Relaxed point defects in Ag2HgSnTeSe3 (Cm)

Each is one defect in a periodic cell, named by the atoms that it adds and removes. Nearby atoms may have rearranged, and its site needn't be the most stable one. Unless it was free, the lattice is the bulk crystal's, which may come from another functional.

Ag in place of one Sn atom (Ag13Hg6Se18Sn5Te6, charge -2, atomic moments summing to 0.7 μB), relaxed in r2SCAN+rVV10:
48
Lattice="8.6284 -4.2669 -6.1837 4.4341 -8.5339 6.2249 -4.4341 -8.5339 -6.2249" pbc="T T T"
Hg 6.433 -12.846 -9.137
Se 4.225 -8.545 -7.885
Te 4.045 -12.787 -7.697
Ag 4.374 -15.108 -6.205
Ag 0.043 -10.922 -6.213
Ag 4.422 -6.556 -6.181
Ag 4.432 -10.516 -6.144
Se 2.172 -10.557 -4.867
Se 2.189 -6.516 -4.864
Se 6.514 -19.272 -4.708
Se 2.181 -15.001 -4.707
Se 6.501 -14.87 -4.695
Se -2.151 -10.731 -4.717
Se 6.558 -10.71 -4.675
Se -2.188 -6.365 -4.7
Se 6.554 -6.359 -4.715
Hg 1.946 -4.442 -3.364
Hg 10.676 -12.773 -3.265
Hg 1.983 -12.617 -3.345
Ag 1.989 -8.54 -3.272
Sn 10.726 -17.086 -3.162
Sn 6.337 -12.784 -3.187
Sn 10.767 -8.531 -3.167
Sn 6.328 -4.293 -3.207
Hg 6.317 -17.064 -3.105
Hg 6.221 -8.523 -3.023
Se 4.231 -4.281 -1.758
Se 4.253 -12.788 -1.711
Se 8.675 -8.532 -1.711
Se 0.002 -8.527 -1.637
Te -0.113 -12.825 -1.48
Te 8.54 -12.796 -1.487
Te -0.144 -4.241 -1.492
Te 4.118 -17.066 -1.404
Te 4.044 -8.54 -1.437
Ag 4.556 -6.247 -0.071
Ag 0.128 -15.148 0.034
Ag 4.505 -10.826 -0.019
Ag 0.089 -10.487 -0.002
Ag 8.812 -10.475 0.029
Ag 0.121 -6.572 0.004
Ag 0.158 -1.925 0.033
Ag 4.461 -14.698 0.062
Se 2.307 -6.28 1.421
Se 2.263 -10.779 1.452
Se 6.604 -10.59 1.508
Sn 6.439 -8.528 3.023
Se 4.343 -8.539 4.486

Hg in place of one Se atom (Ag12Hg7Se17Sn6Te6, charge +2), relaxed in r2SCAN+rVV10:
48
Lattice="8.6284 -4.2669 -6.1837 4.4341 -8.5339 6.2249 -4.4341 -8.5339 -6.2249" pbc="T T T"
Hg 6.273 -13.253 -9.106
Se 4.226 -8.231 -7.859
Te 4.108 -12.682 -7.555
Ag 4.459 -15.122 -6.26
Ag 4.456 -10.234 -6.278
Ag 0.181 -11.018 -6.068
Ag 4.308 -6.408 -5.92
Hg -2.221 -6.703 -4.94
Se 2.265 -14.989 -4.751
Se 6.545 -10.732 -4.75
Se 6.54 -14.838 -4.715
Se -2.1 -10.876 -4.733
Se 2.298 -10.578 -4.708
Se 6.566 -6.299 -4.665
Se 6.718 -19.192 -4.57
Se 2.007 -6.431 -4.643
Hg 10.602 -12.867 -3.297
Hg 2.035 -12.814 -3.181
Sn 6.41 -12.767 -3.187
Sn 2.015 -8.553 -3.169
Hg 6.336 -8.574 -3.156
Sn 10.697 -17.08 -3.147
Sn 10.744 -8.682 -3.131
Sn 6.409 -4.24 -3.138
Hg 1.937 -4.14 -3.132
Hg 6.315 -16.912 -3.034
Se 4.337 -12.748 -1.684
Se 8.666 -8.584 -1.667
Se 4.298 -4.261 -1.711
Se -0.052 -8.526 -1.641
Te 4.107 -17.235 -1.385
Te -0.119 -12.786 -1.437
Te 8.587 -12.758 -1.431
Te 4.177 -8.497 -1.416
Te -0.228 -4.13 -1.42
Ag -0.227 -15.296 -0.318
Ag 4.677 -14.858 -0.29
Ag 4.583 -10.806 0.042
Ag 0.118 -6.471 -0.025
Ag 4.56 -6.168 0.038
Ag 0.17 -10.474 0.098
Ag 9.062 -10.455 0.128
Ag 0.184 -1.822 0.158
Se 2.347 -10.827 1.417
Se 6.741 -10.583 1.443
Se 2.298 -6.385 1.416
Sn 6.497 -8.532 2.958
Se 4.366 -8.752 4.353

Hg in place of one Se atom (Ag12Hg7Se17Sn6Te6, charge -2), relaxed in r2SCAN+rVV10:
48
Lattice="8.6284 -4.2669 -6.1837 4.4341 -8.5339 6.2249 -4.4341 -8.5339 -6.2249" pbc="T T T"
Te 4.458 -12.847 -8.157
Se 4.241 -8.538 -7.93
Ag 4.477 -10.734 -6.465
Ag 4.273 -14.908 -6.374
Ag 0.15 -11.076 -6.127
Ag 4.455 -6.681 -6.113
Ag 8.651 -15.078 -5.575
Ag 8.658 -10.44 -5.567
Se -2.22 -10.956 -4.986
Se 2.319 -10.48 -4.913
Se 6.505 -19.262 -4.77
Se 2.153 -14.952 -4.774
Se 2.174 -6.579 -4.847
Se 6.611 -6.319 -4.786
Se 6.273 -14.916 -4.617
Se 6.316 -10.636 -4.574
Hg -1.463 -8.629 -3.462
Hg 2.088 -12.589 -3.374
Hg 2.04 -4.402 -3.368
Sn 6.339 -12.773 -3.163
Sn 1.53 -8.579 -3.165
Sn 6.466 -4.267 -3.207
Hg 6.307 -17.182 -3.065
Hg 10.677 -12.776 -3.101
Hg 6.359 -8.311 -2.961
Se 4.301 -4.251 -1.842
Se 4.27 -12.812 -1.689
Se 8.736 -8.572 -1.657
Te -0.063 -12.552 -1.552
Te 4.027 -8.481 -1.588
Te -0.12 -4.451 -1.549
Te 4.092 -17.182 -1.388
Te 8.489 -12.868 -1.41
Hg -0.54 -8.491 -0.779
Ag 0.087 -2.052 -0.206
Ag 0.027 -14.92 -0.135
Ag 4.439 -10.723 -0.131
Ag 4.502 -6.223 -0.129
Ag 4.462 -14.803 -0.012
Ag 8.75 -10.538 0.075
Se 2.172 -14.765 1.303
Se 6.513 -10.565 1.469
Se 2.395 -6.352 1.546
Se 2.374 -10.718 1.577
Sn 2.111 -12.872 2.962
Sn 6.452 -8.486 2.987
Sn 2.146 -4.235 2.993
Se 4.401 -8.476 4.526

Hg in place of one Se atom (Ag12Hg7Se17Sn6Te6, charge -4), relaxed in r2SCAN+rVV10:
48
Lattice="8.6284 -4.2669 -6.1837 4.4341 -8.5339 6.2249 -4.4341 -8.5339 -6.2249" pbc="T T T"
Te 4.464 -12.862 -8.082
Se 4.285 -8.573 -7.904
Te -0.443 -8.763 -7.482
Hg 8.096 -12.748 -6.714
Ag 4.602 -10.775 -6.378
Ag 4.389 -14.943 -6.345
Ag 4.359 -6.478 -6.285
Ag 0.091 -11.293 -5.991
Ag 8.751 -10.29 -5.48
Ag 8.703 -15.175 -5.366
Se -2.333 -10.983 -5.007
Se 2.306 -10.548 -4.939
Se 6.545 -19.241 -4.779
Se 2.12 -6.688 -4.844
Se 6.488 -6.344 -4.778
Se 2.255 -14.959 -4.689
Se 6.306 -15.469 -4.649
Se 6.375 -10.046 -4.635
Sn 6.193 -12.74 -3.906
Hg 2.042 -4.442 -3.485
Hg -1.427 -8.662 -3.378
Sn 6.533 -4.259 -3.307
Hg 2.273 -12.583 -3.182
Sn 10.712 -8.509 -3.191
Sn 1.533 -8.703 -3.117
Hg 10.605 -12.824 -2.966
Hg 6.255 -17.334 -2.838
Hg 6.267 -8.191 -2.756
Se 4.352 -4.21 -1.949
Se 4.469 -12.833 -1.766
Te 8.215 -12.83 -1.678
Te -0.081 -12.309 -1.654
Se 8.711 -8.619 -1.626
Te -0.087 -4.489 -1.643
Te 3.941 -8.318 -1.382
Ag -0.021 -14.677 -0.296
Ag 4.541 -10.732 -0.287
Ag -0.082 -2.102 -0.231
Ag 4.406 -14.811 -0.059
Ag 8.813 -10.722 0.012
Ag 4.642 -5.976 -0.03
Se 2.094 -14.775 1.272
Se 6.55 -10.562 1.444
Se 2.475 -10.713 1.57
Se 2.472 -6.37 1.607
Sn 2.096 -12.878 2.916
Sn 6.444 -8.518 3.017
Se 4.389 -8.432 4.574

Hg in place of one Se atom (Ag12Hg7Se17Sn6Te6, charge +1, atomic moments summing to 0.7 μB), relaxed in r2SCAN+rVV10:
48
Lattice="8.6284 -4.2669 -6.1837 4.4341 -8.5339 6.2249 -4.4341 -8.5339 -6.2249" pbc="T T T"
Hg 6.292 -13.232 -9.113
Se 4.259 -8.232 -7.824
Te 4.109 -12.655 -7.574
Ag 4.464 -15.075 -6.263
Ag 4.461 -10.231 -6.236
Ag 0.178 -11.021 -6.077
Ag 4.279 -6.366 -5.943
Hg -2.229 -6.9 -5.108
Se 2.264 -14.975 -4.749
Se 6.532 -14.843 -4.693
Se -2.095 -10.877 -4.729
Se 6.557 -10.738 -4.742
Se 2.287 -10.567 -4.701
Se 6.545 -6.293 -4.68
Se 6.714 -19.202 -4.59
Se 1.999 -6.4 -4.63
Hg 10.598 -12.894 -3.287
Sn 10.678 -17.24 -3.219
Hg 2.027 -12.81 -3.171
Sn 6.403 -12.768 -3.176
Hg 6.345 -8.565 -3.167
Sn 2.021 -8.526 -3.172
Sn 10.754 -8.668 -3.125
Sn 6.404 -4.24 -3.148
Hg 1.897 -4.108 -3.084
Hg 6.418 -16.945 -2.993
Se 4.33 -12.736 -1.669
Se 8.673 -8.546 -1.667
Se 4.3 -4.269 -1.721
Se -0.036 -8.518 -1.636
Te 4.145 -17.25 -1.437
Te -0.123 -12.748 -1.419
Te 8.569 -12.709 -1.428
Te 4.187 -8.5 -1.429
Te -0.271 -4.14 -1.411
Ag -0.235 -15.274 -0.361
Ag 4.701 -14.872 -0.312
Ag 0.135 -6.46 -0.023
Ag 4.561 -10.801 0.08
Ag 0.174 -10.44 0.148
Ag 9.055 -10.425 0.131
Ag 4.543 -6.178 0.052
Ag 0.173 -1.857 0.166
Se 6.737 -10.574 1.447
Se 2.297 -6.379 1.442
Se 2.336 -10.831 1.464
Sn 6.497 -8.523 2.963
Se 4.37 -8.766 4.35

Hg in place of one Se atom (Ag12Hg7Se17Sn6Te6, charge -1, atomic moments summing to 0.6 μB), relaxed in r2SCAN+rVV10:
48
Lattice="8.6284 -4.2669 -6.1837 4.4341 -8.5339 6.2249 -4.4341 -8.5339 -6.2249" pbc="T T T"
Te 4.479 -12.851 -8.06
Se 4.267 -8.522 -7.933
Ag 4.256 -14.979 -6.35
Ag 4.483 -10.68 -6.447
Ag 0.096 -11.047 -6.169
Ag 4.538 -6.635 -6.157
Ag 8.663 -15.093 -5.542
Ag 8.675 -10.446 -5.504
Se -2.207 -10.889 -4.906
Se 2.293 -10.535 -4.944
Se 2.234 -6.54 -4.913
Se 6.548 -19.26 -4.784
Se 2.117 -14.977 -4.784
Se 6.655 -6.372 -4.745
Se 6.273 -14.906 -4.623
Se 6.316 -10.635 -4.563
Hg -1.553 -8.591 -3.464
Hg 2.042 -12.635 -3.374
Sn 1.473 -8.558 -3.362
Hg 2.097 -4.387 -3.381
Sn 6.538 -4.272 -3.247
Hg 6.324 -17.176 -3.082
Sn 6.323 -12.779 -3.15
Hg 10.689 -12.767 -3.104
Sn 10.725 -8.485 -3.131
Hg 6.149 -8.353 -2.957
Se 4.383 -4.264 -1.87
Se 4.236 -12.79 -1.704
Se 8.622 -8.582 -1.684
Te 3.795 -8.49 -1.555
Te -0.084 -12.549 -1.524
Te -0.047 -4.505 -1.541
Te 4.106 -17.162 -1.408
Te 8.496 -12.838 -1.42
Hg -0.476 -8.488 -0.772
Ag 4.496 -6.236 -0.161
Ag 0.116 -2.097 -0.216
Ag 0.082 -14.927 -0.134
Ag 4.447 -10.718 -0.134
Ag 4.491 -14.779 -0.033
Ag 8.779 -10.512 0.086
Se 2.227 -14.789 1.336
Se 6.519 -10.564 1.447
Se 2.389 -10.736 1.59
Se 2.42 -6.303 1.573
Sn 2.161 -12.871 3.007
Sn 6.439 -8.503 2.99
Se 4.399 -8.496 4.548

Hg in place of one Te atom (Ag12Hg7Se18Sn6Te5, charge +2), relaxed in r2SCAN+rVV10:
48
Lattice="8.6284 -4.2669 -6.1837 4.4341 -8.5339 6.2249 -4.4341 -8.5339 -6.2249" pbc="T T T"
Se 4.2 -8.796 -7.957
Hg 4.198 -12.816 -7.741
Ag 4.24 -6.748 -6.374
Ag -0.067 -10.829 -6.241
Ag 8.591 -6.177 -6.19
Ag 4.464 -15.181 -5.991
Ag 4.419 -10.429 -5.974
Se 6.423 -19.276 -4.799
Se 2.162 -14.994 -4.797
Se -2.297 -10.759 -4.799
Se 2.106 -10.6 -4.793
Se -2.237 -6.313 -4.804
Se 6.384 -6.327 -4.784
Se 6.614 -14.84 -4.713
Se 6.593 -10.752 -4.703
Se 2.198 -6.471 -4.723
Hg -1.891 -8.539 -3.439
Sn 6.255 -4.259 -3.293
Hg 6.291 -17.094 -3.208
Hg 2.004 -12.801 -3.21
Sn 6.374 -12.8 -3.152
Sn 2.075 -8.546 -3.209
Hg 6.271 -8.512 -3.172
Hg 1.971 -4.226 -3.225
Sn 10.765 -17.102 -3.136
Hg 10.731 -12.798 -3.128
Sn 10.744 -8.522 -3.148
Se 4.283 -12.794 -1.713
Se 8.624 -8.29 -1.727
Se 4.301 -4.272 -1.69
Se 0.024 -8.597 -1.641
Te 4.174 -17.016 -1.455
Te -0.156 -12.783 -1.477
Te 8.542 -12.823 -1.422
Te 4.165 -8.566 -1.395
Te -0.138 -4.271 -1.443
Ag 8.722 -10.361 -0.184
Ag 0.013 -15.113 0.005
Ag 0.154 -6.589 -0.005
Ag 4.419 -6.196 0.038
Ag 4.489 -14.708 0.056
Ag 4.517 -10.906 0.063
Ag 0.223 -10.552 0.087
Se 2.326 -10.78 1.536
Se 6.672 -10.577 1.468
Se 2.238 -6.31 1.503
Sn 6.478 -8.517 3.001
Se 4.406 -8.509 4.482

Hg in place of one Te atom (Ag12Hg7Se18Sn6Te5, charge -2), relaxed in r2SCAN+rVV10:
48
Lattice="8.6284 -4.2669 -6.1837 4.4341 -8.5339 6.2249 -4.4341 -8.5339 -6.2249" pbc="T T T"
Sn 2.202 -12.776 -9.279
Hg 5.499 -12.794 -8.812
Se 4.124 -8.701 -8.012
Hg 3.591 -12.806 -6.604
Ag 4.366 -6.755 -6.277
Ag 0.04 -10.986 -6.235
Ag 4.622 -15.415 -5.969
Ag 4.597 -10.178 -5.952
Se 6.452 -19.301 -4.856
Se 2.234 -15.012 -4.788
Se 2.214 -10.528 -4.798
Se 2.177 -6.48 -4.783
Se 6.494 -6.263 -4.847
Se 6.728 -14.872 -4.651
Se -2.088 -10.678 -4.686
Se 6.738 -10.724 -4.681
Se -2.198 -6.382 -4.71
Hg 6.155 -17.218 -3.278
Hg 1.968 -12.744 -3.253
Hg 6.243 -8.371 -3.3
Sn 10.677 -17.117 -3.247
Sn 6.385 -12.789 -3.19
Sn 1.958 -8.493 -3.202
Hg 10.672 -12.794 -3.126
Hg 1.927 -4.324 -3.127
Se -0.198 -8.504 -1.909
Se 4.246 -4.255 -1.873
Se 8.63 -8.383 -1.785
Se 4.285 -12.851 -1.744
Te 4.084 -17.102 -1.46
Te -0.184 -12.785 -1.51
Te 4.168 -8.518 -1.48
Te -0.293 -4.25 -1.46
Te 8.505 -12.816 -1.385
Ag 0.215 -10.348 -0.153
Ag 8.73 -10.352 -0.06
Ag 0.269 -6.681 -0.131
Ag 4.538 -6.102 -0.075
Ag 0.133 -15.084 0.024
Ag 4.447 -10.872 -0.036
Ag 4.414 -14.783 0.064
Ag 0.221 -1.977 0.102
Se 2.239 -10.729 1.469
Se 6.56 -10.618 1.474
Se 2.319 -6.353 1.456
Sn 2.113 -4.227 2.918
Sn 6.371 -8.555 2.986
Se 4.345 -8.56 4.555

Hg in place of one Te atom (Ag12Hg7Se18Sn6Te5, charge -4), loosely relaxed in r2SCAN+rVV10:
48
Lattice="8.6284 -4.2669 -6.1837 4.4341 -8.5339 6.2249 -4.4341 -8.5339 -6.2249" pbc="T T T"
Hg 5.729 -12.9 -8.075
Se 4.228 -8.761 -8.057
Hg 3.178 -12.773 -6.678
Ag 4.358 -6.772 -6.367
Ag 4.703 -15.182 -6.19
Ag -0.154 -10.839 -6.188
Ag 4.598 -10.37 -6.105
Se 6.505 -19.324 -4.932
Se 2.277 -14.877 -4.883
Se 6.461 -6.242 -4.877
Se 2.182 -10.567 -4.805
Se 2.162 -6.416 -4.814
Se 6.766 -14.858 -4.702
Se 6.705 -10.764 -4.697
Se -2.077 -9.946 -4.569
Se -2.166 -7.154 -4.551
Hg 6.36 -17.228 -3.288
Sn 2.058 -8.456 -3.264
Hg 6.464 -8.373 -3.26
Sn 6.427 -12.824 -3.176
Hg 1.945 -12.737 -3.131
Hg 1.78 -4.263 -3.118
Sn 6.449 -4.218 -3.117
Se 8.783 -8.326 -1.848
Se 4.127 -4.196 -1.824
Te 4.138 -17.091 -1.666
Se 4.321 -12.926 -1.703
Se 0.055 -8.449 -1.747
Te 4.279 -8.516 -1.569
Te -0.26 -12.899 -1.506
Te -0.429 -4.143 -1.484
Te 8.586 -12.81 -1.434
Ag 0.331 -10.534 -0.237
Ag 8.794 -10.32 -0.153
Ag 4.387 -10.865 -0.061
Ag 0.323 -6.413 -0.136
Ag 4.457 -6.132 -0.067
Ag 0.312 -15.179 0.053
Ag 4.26 -14.915 0.128
Ag 0.3 -1.96 0.206
Se 6.589 -10.678 1.376
Se 2.26 -10.742 1.49
Se 2.33 -6.418 1.508
Sn 2.092 -13.161 2.604
Sn 2.209 -3.967 2.565
Sn 6.384 -8.545 2.813
Hg 2.151 -8.58 2.973
Se 4.451 -8.626 4.499

Hg in place of one Te atom (Ag12Hg7Se18Sn6Te5, charge +1, atomic moments summing to 0.7 μB), relaxed in r2SCAN+rVV10:
48
Lattice="8.6284 -4.2669 -6.1837 4.4341 -8.5339 6.2249 -4.4341 -8.5339 -6.2249" pbc="T T T"
Se 4.158 -8.79 -7.963
Hg 4.449 -12.811 -7.611
Ag 4.245 -6.752 -6.372
Ag -0.073 -10.819 -6.268
Ag 8.619 -19.395 -6.166
Ag 8.596 -6.202 -6.183
Ag 4.46 -15.206 -5.96
Ag 4.438 -10.405 -5.961
Se 6.375 -19.319 -4.827
Se 2.133 -14.989 -4.812
Se -2.288 -10.751 -4.792
Se 2.103 -10.599 -4.808
Se -2.266 -6.326 -4.787
Se 6.359 -6.286 -4.82
Se 6.622 -14.849 -4.689
Se 6.612 -10.74 -4.682
Se 2.179 -6.476 -4.733
Hg -1.927 -8.543 -3.38
Hg 6.265 -17.166 -3.282
Hg 6.268 -8.426 -3.251
Hg 1.999 -12.796 -3.218
Sn 6.371 -12.797 -3.157
Sn 2.096 -8.546 -3.219
Sn 6.435 -4.263 -3.156
Hg 2.02 -4.233 -3.196
Sn 10.726 -17.107 -3.127
Hg 10.713 -12.789 -3.114
Sn 10.72 -8.516 -3.148
Se 4.278 -12.799 -1.714
Se 8.601 -8.279 -1.735
Se 4.296 -4.256 -1.714
Se 0.06 -8.584 -1.649
Te 4.178 -17 -1.476
Te -0.166 -12.799 -1.484
Te -0.161 -4.272 -1.476
Te 8.522 -12.819 -1.409
Te 4.197 -8.589 -1.423
Ag 8.71 -10.348 -0.192
Ag 0.163 -6.57 -0.015
Ag 4.397 -6.204 -0.026
Ag 4.452 -14.715 0.073
Ag 4.486 -10.914 0.075
Ag 0.207 -10.554 0.056
Se 2.293 -10.782 1.545
Se 6.648 -10.572 1.464
Se 2.245 -6.309 1.511
Sn 6.468 -8.513 2.992
Se 4.401 -8.522 4.485

Hg in place of one Te atom (Ag12Hg7Se18Sn6Te5, charge -1, atomic moments summing to 0.7 μB), loosely relaxed in r2SCAN+rVV10:
48
Lattice="8.6284 -4.2669 -6.1837 4.4341 -8.5339 6.2249 -4.4341 -8.5339 -6.2249" pbc="T T T"
Sn 2.384 -12.806 -9.426
Hg 5.411 -12.787 -9.397
Se 4.193 -8.753 -8.004
Hg 4.13 -12.791 -6.677
Ag 4.267 -6.785 -6.298
Ag 0.031 -10.919 -6.238
Ag 4.52 -15.483 -5.851
Ag 4.512 -10.111 -5.823
Se 6.443 -19.299 -4.883
Se 6.433 -6.319 -4.864
Se 2.148 -15.045 -4.758
Se -2.152 -10.739 -4.751
Se -2.134 -6.336 -4.768
Se 2.15 -10.52 -4.742
Se 2.179 -6.488 -4.701
Se 6.688 -14.872 -4.644
Se 6.705 -10.695 -4.632
Hg 6.238 -17.218 -3.269
Hg 1.942 -12.772 -3.243
Sn 6.378 -12.784 -3.168
Sn 10.68 -8.519 -3.236
Hg 6.135 -8.371 -3.231
Hg 10.666 -12.79 -3.117
Sn 1.847 -8.506 -3.143
Hg 2.182 -4.283 -3.065
Se -0.353 -8.53 -1.908
Se 8.57 -8.33 -1.77
Se 4.531 -4.256 -1.799
Se 4.266 -12.796 -1.739
Te -0.226 -12.793 -1.508
Te -0.157 -4.275 -1.52
Te 4.147 -17.064 -1.447
Te 8.501 -12.821 -1.365
Te 4.054 -8.551 -1.419
Ag 0.161 -10.368 -0.155
Ag 8.712 -10.325 -0.101
Ag 0.169 -6.691 -0.138
Ag 4.52 -14.727 0.014
Ag 4.448 -6.145 -0.047
Ag 0.121 -2.002 0.049
Ag 0.142 -15.07 0.06
Ag 4.451 -10.895 0.061
Se 2.199 -10.721 1.47
Se 6.595 -10.597 1.502
Se 2.233 -6.354 1.456
Sn 2.123 -12.833 2.952
Sn 6.4 -8.552 3.043
Se 4.353 -8.526 4.562

Hg in place of one Ag atom (Ag11Hg7Se18Sn6Te6, charge +1), relaxed in r2SCAN+rVV10:
48
Lattice="8.6284 -4.2669 -6.1837 4.4341 -8.5339 6.2249 -4.4341 -8.5339 -6.2249" pbc="T T T"
Hg 6.243 -12.911 -9.345
Se 4.204 -8.548 -7.921
Te 4.075 -12.769 -7.65
Ag 4.4 -15.111 -6.216
Ag 0.062 -10.872 -6.224
Ag 4.393 -6.617 -6.184
Ag 4.419 -10.453 -6.146
Se 2.184 -15.023 -4.764
Se -2.147 -10.79 -4.768
Se 2.178 -10.58 -4.761
Se 2.173 -6.49 -4.752
Se 6.51 -19.275 -4.708
Se 6.528 -14.845 -4.749
Se 6.565 -10.755 -4.733
Se -2.16 -6.357 -4.727
Se 6.537 -6.343 -4.749
Hg 6.341 -16.997 -3.153
Sn 10.708 -17.047 -3.167
Hg 2.046 -12.81 -3.243
Sn 6.365 -12.797 -3.192
Hg 10.608 -12.787 -3.197
Hg 6.305 -8.554 -3.186
Sn 10.676 -8.584 -3.209
Sn 2.006 -8.537 -3.208
Hg 1.973 -4.275 -3.211
Sn 6.375 -4.311 -3.192
Se 4.293 -12.798 -1.71
Se -0.069 -8.553 -1.729
Se 8.629 -8.528 -1.706
Se 4.288 -4.259 -1.741
Te -0.177 -12.678 -1.531
Te 4.151 -8.532 -1.451
Te -0.192 -4.278 -1.479
Te 4.161 -17.076 -1.446
Te 8.505 -12.817 -1.422
Hg 0.126 -15.045 -0.06
Ag 4.481 -14.745 0.01
Ag 4.52 -10.854 0.003
Ag 8.836 -10.473 0.009
Ag 0.135 -6.605 -0.011
Ag 4.498 -6.194 -0.012
Ag 0.14 -1.976 0.032
Ag 0.162 -10.417 0.095
Se 2.28 -6.347 1.433
Se 2.316 -10.744 1.473
Se 6.63 -10.581 1.482
Sn 6.475 -8.529 3.01
Se 4.358 -8.575 4.491

Hg in place of one Sn atom (Ag12Hg7Se18Sn5Te6, charge -2), loosely relaxed in r2SCAN+rVV10:
48
Lattice="8.6284 -4.2669 -6.1837 4.4341 -8.5339 6.2249 -4.4341 -8.5339 -6.2249" pbc="T T T"
Hg 6.395 -12.835 -9.204
Se 4.214 -8.547 -7.894
Te 4.049 -12.803 -7.704
Ag 4.393 -15.117 -6.204
Ag 0.013 -10.904 -6.215
Ag 4.439 -10.516 -6.162
Ag 4.423 -6.559 -6.201
Se 2.173 -10.624 -4.876
Se 2.182 -6.463 -4.87
Se 6.518 -19.276 -4.712
Se 2.207 -15.007 -4.709
Se 6.516 -14.872 -4.702
Se -2.17 -10.739 -4.725
Se 6.563 -10.716 -4.701
Se -2.205 -6.354 -4.712
Se 6.546 -6.352 -4.726
Hg 10.687 -12.782 -3.257
Hg 1.995 -12.659 -3.303
Hg 1.956 -4.415 -3.323
Sn 10.718 -17.082 -3.162
Sn 6.345 -12.785 -3.195
Hg 2.012 -8.553 -3.221
Sn 10.753 -8.532 -3.164
Sn 6.329 -4.293 -3.206
Hg 6.307 -17.066 -3.116
Hg 6.231 -8.539 -3.07
Se 4.243 -4.272 -1.759
Se 4.27 -12.799 -1.728
Se 8.663 -8.531 -1.715
Se -0.072 -8.526 -1.591
Te -0.13 -12.841 -1.487
Te 8.547 -12.784 -1.494
Te -0.161 -4.21 -1.497
Te 4.119 -17.063 -1.412
Te 4.136 -8.527 -1.367
Ag 0.114 -15.156 0.022
Ag 4.508 -10.863 0.008
Ag 0.1 -10.524 0.007
Ag 8.818 -10.469 0.034
Ag 0.131 -6.522 -0.005
Ag 4.547 -6.19 -0.007
Ag 0.143 -1.907 0.028
Ag 4.432 -14.703 0.06
Se 2.295 -6.279 1.429
Se 2.265 -10.783 1.454
Se 6.622 -10.595 1.51
Sn 6.451 -8.534 3.01
Se 4.355 -8.535 4.468

Hg in place of one Sn atom (Ag12Hg7Se18Sn5Te6, charge -1, atomic moments summing to 0.7 μB), relaxed in r2SCAN+rVV10:
48
Lattice="8.6284 -4.2669 -6.1837 4.4341 -8.5339 6.2249 -4.4341 -8.5339 -6.2249" pbc="T T T"
Hg 6.371 -12.83 -9.227
Se 4.222 -8.54 -7.891
Te 4.05 -12.803 -7.694
Ag 4.387 -15.12 -6.207
Ag 0.031 -10.917 -6.23
Ag 4.435 -10.512 -6.175
Ag 4.42 -6.556 -6.199
Se 2.176 -10.617 -4.87
Se 2.18 -6.457 -4.866
Se 6.516 -19.279 -4.71
Se 2.199 -15.008 -4.707
Se 6.501 -14.869 -4.695
Se -2.155 -10.74 -4.733
Se 6.549 -10.718 -4.695
Se 6.543 -6.355 -4.723
Se -2.187 -6.35 -4.725
Hg 10.674 -12.783 -3.255
Hg 1.965 -12.664 -3.308
Hg 1.928 -4.401 -3.321
Sn 10.72 -17.085 -3.167
Sn 6.347 -12.785 -3.189
Hg 2.011 -8.545 -3.222
Sn 10.758 -8.529 -3.169
Sn 6.336 -4.293 -3.206
Hg 6.329 -17.07 -3.12
Hg 6.265 -8.531 -3.085
Se 4.231 -4.288 -1.755
Se 4.251 -12.775 -1.719
Se 8.673 -8.535 -1.709
Se -0.084 -8.525 -1.612
Te -0.129 -12.826 -1.473
Te 8.542 -12.786 -1.483
Te -0.163 -4.234 -1.479
Te 4.136 -17.067 -1.407
Te 4.158 -8.535 -1.375
Ag 0.123 -15.156 0.026
Ag 4.45 -14.697 0.022
Ag 4.516 -10.87 0.016
Ag 0.095 -10.5 0.012
Ag 8.821 -10.472 0.032
Ag 0.132 -6.555 0.011
Ag 4.554 -6.191 -0.019
Ag 0.15 -1.915 0.032
Se 2.302 -6.285 1.429
Se 2.265 -10.778 1.451
Se 6.621 -10.588 1.513
Sn 6.435 -8.529 3.028
Se 4.338 -8.539 4.485

Sn in place of one Se atom (Ag12Hg6Se17Sn7Te6, charge -2), relaxed in r2SCAN+rVV10:
48
Lattice="8.6284 -4.2669 -6.1837 4.4341 -8.5339 6.2249 -4.4341 -8.5339 -6.2249" pbc="T T T"
Se 4.28 -8.572 -7.904
Te 4.214 -12.85 -7.699
Ag 4.486 -6.589 -6.318
Ag 8.41 -19.741 -6.243
Ag 0.057 -10.79 -6.184
Ag 4.377 -10.561 -6.174
Ag 4.412 -15.122 -6.117
Se 6.586 -10.659 -4.775
Se 2.189 -14.987 -4.679
Se 6.594 -14.801 -4.737
Se -2.145 -10.67 -4.734
Se 2.194 -10.626 -4.661
Se 6.526 -6.261 -4.713
Se 6.406 -19.285 -4.645
Se 2.463 -6.477 -4.544
Hg -2.302 -8.074 -3.509
Hg 10.504 -12.631 -3.278
Sn 6.307 -12.716 -3.236
Hg 6.285 -8.479 -3.202
Sn 10.697 -8.431 -3.207
Hg 6.445 -16.978 -3.121
Hg 1.898 -12.789 -3.05
Sn 2.02 -8.57 -3.112
Sn 6.413 -4.26 -3.083
Hg 1.971 -4.203 -3.044
Se -0.102 -8.682 -1.725
Se 8.6 -8.472 -1.72
Se 4.303 -12.996 -1.65
Se 4.333 -4.278 -1.612
Te 4.207 -17.013 -1.466
Te -0.274 -4.227 -1.457
Te -0.319 -13.004 -1.389
Te 8.454 -12.763 -1.44
Te 4.201 -8.629 -1.385
Ag 0.121 -6.644 -0.168
Ag 4.458 -11.03 0.041
Ag 0.218 -10.668 -0.028
Ag 8.778 -10.41 -0.016
Ag 4.495 -6.282 0.067
Ag 0.153 -1.931 0.09
Ag 4.837 -14.76 0.262
Sn 2.215 -14.739 0.768
Se 2.19 -6.219 1.395
Se 2.28 -10.594 1.523
Se 6.605 -10.615 1.493
Sn 2.096 -12.85 2.819
Sn 6.43 -8.551 3.033
Se 4.248 -8.735 4.339
